Relaxed structures from a DFT study of a vacancy of P in GaP (F-43m)

They can include metastable forms and reference structures, such as a clean host or a free molecule. Learned potentials proposed many of the starting structures, and made any amorphous part.

A periodic cell (Ga128P127, charge -1), relaxed in HSE06:
255
Lattice="-10.9302 10.9302 10.9302 10.9302 -10.9302 10.9302 10.9302 10.9302 -10.9302" pbc="T T T"
Ga 10.816 10.55 -10.55
Ga 10.816 8.579 -8.578
P 12.22 7.04 -7.04
P 9.507 9.588 -6.854
Ga 10.942 5.592 -5.592
Ga 8.177 8.207 -5.485
Ga 13.647 8.205 -5.546
Ga 8.191 13.661 -5.467
P 12.283 4.175 -4.175
P 6.83 4.104 -4.104
P 17.761 4.094 -4.094
P 4.085 6.817 -4.084
P 9.561 6.853 -4.13
P 6.811 9.566 -4.101
P 4.079 12.314 -4.074
P 9.577 12.28 -4.138
Ga 10.942 2.782 -2.782
Ga 8.206 5.478 -2.754
Ga 13.66 5.484 -2.764
Ga 10.932 8.213 -2.761
Ga 8.2 10.932 -2.755
Ga 5.472 2.731 -2.731
Ga 16.383 2.735 -2.735
Ga 2.73 5.434 -2.714
Ga 5.456 8.194 -2.729
Ga 2.722 10.94 -2.711
Ga 5.456 13.684 -2.72
Ga 2.721 16.522 -2.607
P 6.894 1.392 -1.393
P 12.292 1.395 -1.395
P 17.733 1.364 -1.364
P 9.583 4.124 -1.384
P 15.015 4.114 -1.381
P 6.827 6.823 -1.371
P 12.299 6.849 -1.384
P 4.095 9.565 -1.358
P 9.559 9.562 -1.379
P 6.835 12.301 -1.375
P 4.085 4.06 -1.35
P 1.369 6.814 -1.349
P 1.363 12.315 -1.349
P 4.101 15.06 -1.345
P 1.29 1.158 -1.158
P 1.442 17.97 -1.158
Ga 5.541 0.035 -0.035
Ga 10.942 0.013 -0.013
Ga 16.37 -0.003 0.003
Ga 2.716 2.651 0.007
Ga 13.654 2.748 -0.009
Ga 19.107 2.713 0.009
Ga 8.233 2.753 -0.008
Ga 0.002 5.437 0.015
Ga 5.462 5.443 -0.002
Ga 10.94 5.487 -0.009
Ga 16.386 5.469 -0.004
Ga 2.735 8.19 0.008
Ga 8.194 8.197 -0.007
Ga -0.003 10.938 0.008
Ga 5.468 10.937 -0.001
Ga 10.927 10.923 -0.008
Ga 2.73 13.692 0.015
Ga 0.016 16.477 0.007
P 4.155 1.344 1.343
P 6.862 -1.366 1.366
P 12.296 -1.366 1.366
P 17.731 -1.366 1.366
P 20.438 1.344 1.39
P 9.585 1.377 1.366
P 15.007 1.377 1.366
P 1.366 4.058 1.366
P 6.851 4.097 1.364
P 12.296 4.116 1.366
P 17.742 4.097 1.368
P 4.104 6.819 1.368
P 9.567 6.84 1.365
P 1.366 9.564 1.366
P 6.831 9.564 1.366
P 4.104 12.309 1.364
P 9.567 12.288 1.367
P 1.366 15.07 1.366
Ga 2.846 -0.381 2.352
Ga 10.942 -2.745 2.745
Ga 16.37 -2.729 2.729
Ga 8.223 -0.003 2.729
Ga 13.651 0.013 2.745
Ga 0.016 2.651 2.725
Ga 5.485 2.713 2.723
Ga 10.939 2.748 2.742
Ga 16.359 2.753 2.741
Ga -2.73 5.443 2.734
Ga 2.73 5.437 2.717
Ga 8.206 5.469 2.736
Ga 13.652 5.487 2.742
Ga -0.003 8.19 2.725
Ga 5.468 8.191 2.734
Ga 10.927 8.206 2.74
Ga 2.735 10.938 2.724
Ga 8.194 10.932 2.739
Ga 0.002 13.692 2.717
Ga 5.462 13.685 2.734
Ga 2.716 16.477 2.725
Ga 5.541 -2.768 2.768
Ga 19.051 0.035 2.768
P 1.442 1.158 3.89
P 6.894 -4.125 4.125
P 12.292 -4.127 4.127
P 17.733 -4.096 4.096
P 4.155 -1.39 4.076
P 9.585 -1.366 4.109
P 15.007 -1.366 4.109
P 6.859 1.364 4.097
P 12.301 1.395 4.127
P 17.699 1.392 4.125
P -1.353 4.06 4.082
P 4.101 4.068 4.077
P 9.577 4.114 4.113
P 15.009 4.124 4.116
P -4.095 6.823 4.103
P 1.363 6.814 4.081
P 6.835 6.827 4.107
P 12.293 6.849 4.117
P -1.363 9.565 4.09
P 4.095 9.563 4.09
P 9.559 9.566 4.111
P -4.103 12.301 4.107
P 1.369 12.315 4.081
P 6.827 12.305 4.103
P -1.369 15.06 4.077
P 4.085 15.068 4.082
Ga 2.721 2.606 5.339
Ga 0.016 -0.007 5.384
Ga 5.485 -0.009 5.446
Ga 0.002 5.434 5.446
Ga 2.722 8.189 5.443
Ga 0.01 10.94 5.443
Ga 2.73 13.694 5.446
Ga 5.472 -5.463 5.463
Ga 10.942 -5.514 5.514
Ga 16.383 -5.467 5.467
Ga 8.233 -2.741 5.485
Ga 13.654 -2.742 5.48
Ga 10.939 0.009 5.48
Ga 16.359 0.008 5.485
Ga 8.21 2.735 5.467
Ga 13.65 2.782 5.514
Ga 5.456 5.444 5.452
Ga -5.474 5.478 5.486
Ga 10.933 5.484 5.496
Ga -2.724 8.194 5.461
Ga 8.2 8.196 5.487
Ga -5.468 10.932 5.487
Ga 5.456 10.934 5.461
Ga 10.932 10.915 5.493
Ga -2.724 13.684 5.453
Ga 8.206 13.651 5.486
P 4.085 -4.082 6.793
P 1.366 -1.366 6.79
P 6.851 -1.368 6.829
P 12.296 -1.366 6.849
P 4.101 1.345 6.801
P 9.577 1.381 6.846
P 1.379 4.023 6.756
P -4.098 4.104 6.836
P 6.832 4.094 6.826
P -1.353 6.817 6.817
P 4.079 6.814 6.806
P -4.079 9.566 6.833
P 1.366 9.564 6.814
P 6.811 9.562 6.833
P -1.347 12.314 6.806
P 4.085 12.311 6.817
P 12.283 -6.907 6.907
P 9.583 -4.116 6.857
P 12.31 4.175 6.907
P 9.577 6.848 6.87
P -6.829 6.853 6.862
P -6.846 12.28 6.87
P 9.561 12.275 6.862
Ga 2.72 5.416 8.149
Ga 8.206 -5.486 8.21
Ga 5.462 -2.734 8.175
Ga 10.94 -2.742 8.219
Ga 2.73 -0.015 8.169
Ga 8.206 0.004 8.202
Ga 0.002 2.714 8.167
Ga 5.456 2.72 8.177
Ga 10.933 2.764 8.217
Ga -2.72 5.463 8.196
Ga 8.19 5.467 8.199
Ga -5.445 8.207 8.217
Ga 0.008 8.188 8.182
Ga 5.429 8.189 8.178
Ga -2.697 10.939 8.178
Ga 2.724 10.94 8.183
Ga 8.177 10.921 8.217
Ga 10.942 -8.324 8.324
Ga 10.946 8.205 8.279
Ga -8.214 10.923 8.279
P 1.363 1.349 9.546
P -1.353 4.084 9.549
P 4.079 4.074 9.546
P 1.371 6.803 9.535
P 6.768 6.805 9.538
P 9.561 -6.862 9.585
P 6.827 -4.103 9.555
P 4.104 -1.364 9.551
P 9.567 -1.367 9.572
P 6.835 1.375 9.559
P 9.577 4.138 9.58
P -4.071 6.834 9.566
P 9.507 9.541 9.586
P -6.775 9.588 9.586
P -1.345 9.564 9.553
P 4.077 9.564 9.553
Ga 2.735 -2.725 10.922
Ga 8.194 -2.739 10.929
Ga 5.468 0.001 10.924
Ga -2.724 2.729 10.927
Ga 2.722 2.711 10.921
Ga 8.2 2.755 10.928
Ga 5.429 5.445 10.922
Ga -5.445 5.485 10.94
Ga 0.008 5.45 10.921
Ga -2.708 8.201 10.934
Ga 2.721 8.185 10.917
Ga 8.121 8.163 10.895
Ga -8.084 8.578 11.31
P 4.095 -4.09 12.297
P 9.559 -4.111 12.295
P 1.366 -1.366 12.296
P 6.831 -1.366 12.296
P 4.095 1.358 12.296
P 9.559 1.379 12.298
P -4.08 4.101 12.299
P 1.366 4.082 12.296
P 6.811 4.101 12.294
P -1.345 6.821 12.296
P 4.077 6.821 12.297
P -6.775 6.854 12.32
P 9.507 6.854 12.273
Ga 5.468 -2.734 13.669
Ga 2.735 -0.008 13.671
Ga 8.194 0.007 13.664
Ga 0.01 2.711 13.672
Ga 5.456 2.729 13.666
Ga -2.697 5.445 13.671
Ga 2.724 5.45 13.672
Ga 8.177 5.485 13.653
P 4.104 -1.368 15.042
P 1.369 1.349 15.047
P -1.347 4.074 15.046
P 4.085 4.084 15.044
Ga 2.73 -2.717 16.424
Ga 2.73 2.714 16.426
P 1.366 -1.366 17.803

A periodic cell (Ga128P127, charge +3), relaxed in DD-r2SCAN (10.7% exact exchange):
255
Lattice="-10.8878 10.8878 10.8878 10.8878 -10.8878 10.8878 10.8878 10.8878 -10.8878" pbc="T T T"
Ga 10.584 7.862 -7.861
P 12.282 6.779 -6.778
P 9.5 9.56 -6.778
Ga 10.866 5.402 -5.402
Ga 8.124 8.145 -5.402
P 6.801 4.08 -4.079
P 12.257 4.071 -4.071
P 4.081 6.806 -4.082
P 9.523 6.802 -4.072
P 6.793 9.535 -4.071
P 4.081 12.247 -4.083
Ga 5.442 2.72 -2.72
Ga 10.883 2.713 -2.713
Ga 16.32 2.731 -2.731
Ga 8.156 5.435 -2.71
Ga 13.606 5.445 -2.712
Ga 5.435 8.161 -2.713
Ga 10.878 8.156 -2.696
Ga 2.723 10.882 -2.724
Ga 8.166 10.885 -2.712
Ga 5.453 13.598 -2.731
P 1.394 1.387 -1.387
P 6.809 1.363 -1.363
P 12.249 1.36 -1.359
P 17.682 1.364 -1.364
P 4.085 4.088 -1.363
P 9.528 4.082 -1.359
P 14.969 4.084 -1.359
P 6.804 6.806 -1.359
P 12.249 6.802 -1.353
P 4.081 9.528 -1.359
P 9.524 9.527 -1.353
P 6.805 12.247 -1.359
P 4.086 14.961 -1.364
Ga 5.498 -0.011 0.011
Ga 10.892 -0.001 0.001
Ga 16.306 0.01 -0.009
Ga 8.175 2.721 0.003
Ga 13.604 2.725 -0.001
Ga 2.711 2.776 0.011
Ga 10.886 5.441 0.006
Ga 5.443 5.453 0.004
Ga 2.721 8.17 0.001
Ga 8.163 8.165 0.006
Ga 0.001 10.883 0.001
Ga 5.446 10.882 -0.001
Ga 2.732 13.584 -0.009
Ga 0.01 16.278 0.011
P 4.109 1.387 1.328
P 6.838 -1.361 1.361
P 12.249 -1.361 1.361
P 17.659 -1.361 1.361
P -1.387 1.387 1.395
P 9.534 1.364 1.361
P 14.963 1.364 1.362
P 1.361 4.117 1.361
P 6.816 4.095 1.353
P 12.249 4.083 1.361
P 4.086 6.812 1.361
P 9.528 6.806 1.361
P 1.361 9.527 1.361
P 6.805 9.527 1.361
P 4.086 12.242 1.362
P 1.361 14.937 1.361
Ga 5.498 -2.711 2.712
Ga 10.892 -2.721 2.721
Ga 16.306 -2.732 2.732
Ga 8.191 0.01 2.732
Ga 13.605 -0.001 2.721
Ga 18.999 -0.01 2.712
Ga 10.893 2.725 2.724
Ga 16.322 2.721 2.719
Ga 0.01 2.776 2.712
Ga 5.485 2.763 2.743
Ga 13.611 5.441 2.717
Ga 2.732 5.47 2.732
Ga 8.174 5.453 2.727
Ga 0.001 8.17 2.721
Ga 5.446 8.172 2.724
Ga 10.889 8.167 2.718
Ga -2.725 10.882 2.724
Ga 2.721 10.883 2.721
Ga 8.163 10.889 2.717
Ga -0.01 13.584 2.732
Ga 5.443 13.6 2.719
Ga 2.711 16.278 2.712
Ga 3.026 0.304 3.026
P 6.809 -4.085 4.086
P 12.249 -4.082 4.082
P 17.682 -4.086 4.087
P 4.109 -1.394 4.11
P 9.534 -1.361 4.086
P 14.963 -1.361 4.086
P 1.328 1.387 4.11
P 6.815 1.364 4.087
P 12.248 1.36 4.082
P 17.688 1.363 4.086
P -1.364 4.088 4.086
P 4.086 4.093 4.087
P 9.528 4.084 4.082
P 14.969 4.082 4.082
P -4.082 6.806 4.082
P 1.36 6.812 4.086
P 6.805 6.807 4.082
P 12.248 6.802 4.076
P -1.36 9.528 4.082
P 4.081 9.526 4.082
P 9.524 9.527 4.076
P -4.084 12.247 4.082
P 1.361 12.242 4.086
P 6.804 12.248 4.082
P -1.365 14.961 4.087
P 4.085 14.966 4.086
Ga 5.442 -5.442 5.443
Ga 10.883 -5.435 5.436
Ga 8.175 -2.719 5.444
Ga 13.604 -2.723 5.447
Ga 10.893 0.001 5.447
Ga 16.322 -0.003 5.444
Ga -2.721 2.72 5.443
Ga 13.614 2.713 5.436
Ga 10.891 5.445 5.435
Ga 0.003 5.453 5.444
Ga -2.714 8.161 5.436
Ga 2.723 8.172 5.447
Ga 8.166 8.169 5.435
Ga -0.002 10.882 5.447
Ga 5.435 10.893 5.436
Ga 2.719 13.6 5.444
Ga 16.32 -5.453 5.454
Ga 2.711 -2.711 5.499
Ga 0.01 -0.01 5.499
Ga 5.485 0.021 5.486
Ga 8.177 2.731 5.454
Ga 2.743 2.763 5.486
Ga 5.453 5.456 5.454
Ga -2.732 13.598 5.454
P 6.801 -6.802 6.802
P 12.257 -6.793 6.794
P 4.085 -4.085 6.81
P 9.528 -4.081 6.805
P 1.361 -1.361 6.839
P 6.816 -1.369 6.817
P 12.248 -1.361 6.805
P -1.364 1.363 6.81
P 4.086 1.364 6.816
P 9.528 1.36 6.806
P -4.08 4.08 6.802
P 1.353 4.095 6.817
P 6.808 4.086 6.809
P 12.24 4.071 6.794
P -1.36 6.806 6.805
P 4.081 6.807 6.806
P 9.524 6.803 6.801
P -4.071 9.535 6.794
P 1.361 9.527 6.805
P 6.793 9.519 6.793
P -1.36 12.247 6.806
P 4.081 12.248 6.805
Ga 10.866 -8.124 8.125
Ga 13.631 5.402 8.125
Ga -5.403 8.145 8.125
Ga 10.898 8.176 8.112
Ga 8.124 10.909 8.125
Ga 8.156 -5.432 8.157
Ga 13.606 -5.434 8.167
Ga 5.443 -2.719 8.176
Ga 10.886 -2.716 8.164
Ga 2.732 0.01 8.192
Ga 8.174 0.005 8.175
Ga 0.003 2.721 8.176
Ga 5.453 2.731 8.178
Ga 10.891 2.712 8.167
Ga -2.711 5.435 8.157
Ga 8.167 5.445 8.168
Ga 2.727 5.453 8.175
Ga 0.005 8.165 8.164
Ga 5.434 8.169 8.167
Ga -2.713 10.885 8.167
Ga 2.716 10.889 8.164
P 9.523 -6.795 9.524
P 6.804 -4.081 9.529
P 12.249 -4.076 9.524
P 4.086 -1.361 9.535
P 9.528 -1.362 9.529
P 1.36 1.364 9.535
P 6.805 1.36 9.529
P 12.248 1.354 9.524
P -1.36 4.082 9.529
P 4.081 4.084 9.529
P 9.524 4.078 9.525
P -4.073 6.801 9.524
P 1.36 6.806 9.529
P 6.8 6.803 9.525
P 12.215 6.779 9.501
P -1.354 9.527 9.524
P 4.075 9.527 9.524
P 9.5 9.494 9.501
P -6.779 9.56 9.501
Ga 10.584 -10.584 10.584
Ga -7.862 7.862 10.584
Ga 8.124 -8.124 10.867
Ga 5.435 -5.435 10.883
Ga 10.878 -5.418 10.878
Ga 2.721 -2.721 10.893
Ga 8.163 -2.716 10.887
Ga 0.001 -0.001 10.893
Ga 5.446 0.001 10.894
Ga -2.714 2.713 10.883
Ga 2.723 2.725 10.894
Ga 8.166 2.712 10.891
Ga -5.403 5.402 10.867
Ga 0.005 5.441 10.887
Ga 5.434 5.445 10.891
Ga -2.697 8.156 10.878
Ga 2.717 8.167 10.889
Ga 8.111 8.176 10.899
P 9.524 -4.076 12.25
P 1.361 -1.361 12.249
P 6.805 -1.361 12.249
P 4.081 1.36 12.249
P 9.524 1.354 12.249
P 1.361 4.083 12.249
P 6.793 4.071 12.241
P -1.354 6.802 12.25
P 4.075 6.802 12.249
P 9.5 6.779 12.216
P 6.793 -6.793 12.257
P 4.081 -4.082 12.25
P -1.36 1.36 12.25
P -4.071 4.071 12.257
P -6.779 6.779 12.282
Ga 8.166 -5.434 13.607
Ga 5.446 -2.723 13.605
Ga 2.721 -0.001 13.606
Ga -0.002 2.725 13.605
Ga 5.435 2.713 13.615
Ga -2.713 5.445 13.607
Ga 2.716 5.441 13.612
Ga 8.124 5.402 13.631
P 4.086 -1.361 14.964
P 1.361 1.364 14.964
P -1.36 4.084 14.97
P 4.081 4.082 14.97
Ga 5.453 -5.453 16.321
Ga 2.732 -2.732 16.307
Ga -0.01 0.01 16.307
Ga 5.443 -0.003 16.323
Ga -2.731 2.731 16.321
Ga 2.719 2.721 16.323
P 4.086 -4.086 17.683
P 1.361 -1.361 17.659
P -1.365 1.364 17.683
P 4.085 1.363 17.688
Ga 2.711 -0.011 19

A periodic cell (Ga128P127, charge +1), relaxed in DD-r2SCAN (10.7% exact exchange):
255
Lattice="-10.8878 10.8878 10.8878 10.8878 -10.8878 10.8878 10.8878 10.8878 -10.8878" pbc="T T T"
Ga 10.771 8.023 -8.023
P 12.281 6.79 -6.79
P 9.527 9.548 -6.805
P 6.805 12.25 -6.803
Ga 5.439 5.44 -5.439
Ga 10.875 5.429 -5.429
Ga 8.155 8.152 -5.434
P 6.806 4.084 -4.083
P 12.254 4.081 -4.081
P 4.083 6.805 -4.082
P 9.528 6.806 -4.079
P 6.806 9.532 -4.084
P 4.082 12.255 -4.078
Ga 5.45 2.721 -2.721
Ga 10.886 2.72 -2.72
Ga 16.327 2.726 -2.726
Ga 2.723 5.446 -2.718
Ga 8.164 5.441 -2.717
Ga 13.611 5.448 -2.72
Ga 5.444 8.164 -2.72
Ga 10.889 8.169 -2.716
Ga 2.722 10.889 -2.721
Ga 8.171 10.891 -2.722
Ga 5.442 13.618 -2.718
Ga 2.722 16.384 -2.67
P 1.393 1.376 -1.375
P 6.819 1.366 -1.366
P 12.25 1.362 -1.361
P 17.687 1.36 -1.36
P 4.087 4.083 -1.362
P 9.53 4.085 -1.36
P 14.97 4.084 -1.36
P 1.362 6.807 -1.359
P 6.806 6.805 -1.359
P 12.25 6.807 -1.359
P 4.085 9.528 -1.362
P 9.526 9.528 -1.359
P 1.361 12.25 -1.361
P 6.805 12.253 -1.363
P 4.078 14.982 -1.351
P 1.382 17.789 -1.265
Ga 5.461 0.012 -0.012
Ga 10.888 0 0
Ga 16.314 0.004 -0.004
Ga 2.74 2.734 0.015
Ga 8.171 2.723 0.003
Ga 13.606 2.725 0
Ga 5.446 5.443 0.004
Ga 10.889 5.446 0.002
Ga 0.002 5.45 0.003
Ga 2.724 8.167 0.002
Ga 8.166 8.165 0.002
Ga 5.447 10.888 -0.001
Ga 2.724 13.607 0
Ga 0.025 16.334 -0.01
P 4.058 1.318 1.348
P 6.805 -1.361 1.361
P 12.25 -1.361 1.361
P 17.672 -1.361 1.361
P -1.361 1.36 1.383
P 9.531 1.362 1.363
P 14.965 1.365 1.364
P 1.363 4.085 1.36
P 6.793 4.067 1.362
P 12.248 4.085 1.363
P -1.362 6.806 1.363
P 4.085 6.805 1.362
P 9.522 6.8 1.363
P 1.359 9.527 1.361
P 6.806 9.527 1.361
P -1.362 12.247 1.36
P 4.085 12.248 1.36
P 1.363 14.969 1.362
Ga 2.653 -0.192 2.531
Ga 5.461 -2.734 2.734
Ga 10.888 -2.722 2.722
Ga 16.314 -2.726 2.726
Ga 8.169 -0.003 2.719
Ga 13.604 0.006 2.728
Ga 19.026 -0.008 2.715
Ga 0.025 2.72 2.732
Ga 5.425 2.696 2.722
Ga 10.889 2.724 2.726
Ga 16.326 2.724 2.725
Ga -2.717 5.443 2.725
Ga 2.724 5.447 2.723
Ga 8.159 5.434 2.724
Ga 13.61 5.445 2.723
Ga -0.001 8.167 2.726
Ga 5.447 8.166 2.724
Ga 10.886 8.162 2.721
Ga -2.722 10.886 2.723
Ga 2.724 10.887 2.72
Ga 8.166 10.888 2.72
Ga 0.002 13.604 2.719
Ga 5.446 13.611 2.719
Ga -2.733 16.322 2.736
Ga 2.74 16.32 2.708
P 4.058 -1.374 4.04
P 1.382 1.265 3.987
P 6.819 -4.088 4.088
P 12.25 -4.084 4.084
P 17.687 -4.082 4.082
P 9.531 -1.359 4.084
P 14.965 -1.358 4.087
P 6.803 1.355 4.077
P 12.251 1.374 4.096
P -1.354 4.074 4.08
P 4.079 4.071 4.074
P 9.527 4.083 4.087
P 14.97 4.088 4.09
P -4.083 6.803 4.087
P 1.361 6.804 4.083
P 6.805 6.801 4.086
P 12.249 6.805 4.084
P -1.366 9.525 4.088
P 4.085 9.526 4.084
P 9.526 9.526 4.082
P -4.082 12.247 4.083
P 1.362 12.247 4.081
P 6.806 12.249 4.082
P -1.36 14.967 4.082
P 4.087 14.971 4.084
Ga 5.45 -5.443 5.443
Ga 10.886 -5.442 5.443
Ga 8.171 -2.719 5.446
Ga 13.606 -2.722 5.448
Ga 0.025 0.01 5.442
Ga 5.425 -0.001 5.418
Ga 10.889 0.004 5.446
Ga 16.326 0.003 5.446
Ga -2.719 2.723 5.446
Ga 2.722 2.67 5.392
Ga 8.164 2.72 5.442
Ga 0.003 5.439 5.443
Ga 5.442 5.436 5.441
Ga 10.89 5.445 5.449
Ga 2.722 8.165 5.443
Ga 8.171 8.163 5.445
Ga -5.441 10.884 5.445
Ga 0.001 10.886 5.442
Ga 5.444 10.89 5.443
Ga -2.724 13.605 5.447
Ga 2.723 13.608 5.44
Ga 2.74 -2.708 5.456
Ga 13.608 2.742 5.464
Ga -5.446 5.447 5.452
Ga -2.729 8.165 5.454
P 6.806 -6.806 6.806
P 12.254 -6.803 6.804
P 4.087 -4.084 6.805
P 9.53 -4.082 6.807
P 1.363 -1.362 6.807
P 6.793 -1.36 6.789
P 12.248 -1.359 6.807
P -1.354 1.358 6.796
P 4.078 1.352 6.793
P 9.527 1.365 6.806
P 1.365 4.049 6.772
P -4.082 4.084 6.806
P 6.806 4.082 6.804
P 12.253 4.117 6.839
P -6.809 6.814 6.817
P -1.361 6.801 6.805
P 4.082 6.798 6.8
P 9.534 6.808 6.814
P -4.095 9.526 6.821
P 1.361 9.525 6.803
P 6.806 9.522 6.807
P -6.8 12.25 6.805
P -1.358 12.248 6.803
P 4.083 12.248 6.804
Ga 2.72 5.424 8.146
Ga 10.875 -8.151 8.151
Ga 8.164 -5.439 8.163
Ga 5.446 -2.718 8.165
Ga 10.889 -2.72 8.168
Ga 2.724 0 8.169
Ga 8.159 0.001 8.157
Ga 0.003 2.721 8.161
Ga 5.442 2.719 8.158
Ga 10.89 2.727 8.167
Ga -2.724 5.446 8.168
Ga 8.169 5.443 8.165
Ga -5.463 8.166 8.192
Ga 0.001 8.162 8.164
Ga 5.438 8.163 8.165
Ga 10.912 8.156 8.168
Ga -8.148 10.873 8.155
Ga -2.717 10.885 8.165
Ga 2.718 10.888 8.163
Ga 8.155 10.901 8.156
P 9.528 -6.801 9.529
P 6.806 -4.081 9.527
P 4.085 -1.36 9.527
P 9.522 -1.359 9.522
P 1.361 1.361 9.526
P 6.805 1.363 9.523
P -1.361 4.083 9.523
P 4.082 4.078 9.521
P 9.534 4.092 9.53
P -4.085 6.811 9.533
P 1.363 6.792 9.514
P 6.805 6.804 9.526
P -1.357 9.525 9.526
P 4.078 9.524 9.523
P 9.527 9.505 9.528
P -6.83 9.54 9.57
Ga 10.772 -10.745 10.745
Ga 8.155 -8.156 10.875
Ga 5.444 -5.442 10.886
Ga 2.724 -2.72 10.889
Ga 8.166 -2.72 10.888
Ga -0.001 0.003 10.889
Ga 5.447 0.002 10.888
Ga 10.886 -0.001 10.885
Ga -2.729 2.731 10.887
Ga 2.722 2.721 10.887
Ga 8.171 2.722 10.885
Ga 0.001 5.442 10.884
Ga 5.438 5.442 10.885
Ga -5.463 5.47 10.889
Ga -2.718 8.169 10.892
Ga 2.716 8.16 10.882
Ga 8.138 8.174 10.896
Ga -8.236 8.358 11.08
P 1.359 -1.361 12.249
P 6.806 -1.361 12.249
P -1.366 1.366 12.248
P 4.085 1.362 12.248
P -4.095 4.099 12.248
P 1.361 4.081 12.247
P 6.806 4.085 12.244
P -1.357 6.804 12.247
P 4.078 6.801 12.246
P 9.527 6.806 12.228
P 6.806 -6.807 12.254
P 4.085 -4.084 12.25
P -6.83 6.848 12.262
Ga 5.447 -2.724 13.61
Ga 2.724 -0.002 13.609
Ga 0.001 2.72 13.608
Ga 5.444 2.72 13.612
Ga -2.717 5.442 13.607
Ga 2.718 5.44 13.61
P 4.085 -1.362 14.971
P 1.362 1.359 14.969
P -1.358 4.081 14.97
P 4.083 4.082 14.971
Ga 2.724 -2.722 16.329
Ga 0.002 -0.003 16.326
Ga -2.724 2.725 16.327
Ga 2.723 2.718 16.33
P 1.363 -1.36 17.691
P -1.36 1.359 17.69
